Relaxed crystal structures

NdNi4B (P6/mmm), relaxed in PBE:
{"group": "P6/mmm", "cell": {"a": 5.073, "c": 6.985}, "sites": [["Nd", "1a", 0, 0, 0], ["Nd", "1b", 0, 0, 0.5], ["Ni", "2c", "1/3", "2/3", 0], ["Ni", "6i", 0.5, 0, 0.2941], ["B", "2d", "1/3", "2/3", 0.5]]}

VNiB (Cmcm), relaxed in PBE:
{"group": "Cmcm", "cell": {"a": 3.067, "b": 12.842, "c": 2.95}, "sites": [["V", "4c", 0, 0.4068, 0.25], ["Ni", "4c", 0, 0.2014, 0.25], ["B", "4c", 0, 0.0361, 0.25]]}

VNiB (Pnma), relaxed in PBE:
{"group": "Pnma", "cell": {"a": 5.608, "b": 3.168, "c": 6.485}, "sites": [["V", "4c", 0.0287, 0.25, 0.1727], ["Ni", "4c", 0.1458, 0.25, 0.5592], ["B", "4c", 0.7598, 0.25, 0.6292]]}

NiBeB (Cmcm), relaxed in PBE:
{"group": "Cmcm", "cell": {"a": 2.66, "b": 12.349, "c": 2.974}, "sites": [["Ni", "4c", 0, 0.3993, 0.25], ["Be", "4c", 0, 0.2037, 0.25], ["B", "4c", 0, 0.0382, 0.25]]}

NiAlB (Cmcm), relaxed in PBE:
{"group": "Cmcm", "cell": {"a": 2.888, "b": 15.428, "c": 2.896}, "sites": [["Ni", "4c", 0, 0.4251, 0.25], ["Al", "4c", 0, 0.1855, 0.25], ["B", "4c", 0, 0.031, 0.25]]}

LuNi4B (P6/mmm), relaxed in PBE:
{"group": "P6/mmm", "cell": {"a": 4.939, "c": 6.933}, "sites": [["Lu", "1a", 0, 0, 0], ["Lu", "1b", 0, 0, 0.5], ["Ni", "2c", "1/3", "2/3", 0], ["Ni", "6i", 0.5, 0, 0.2919], ["B", "2d", "1/3", "2/3", 0.5]]}
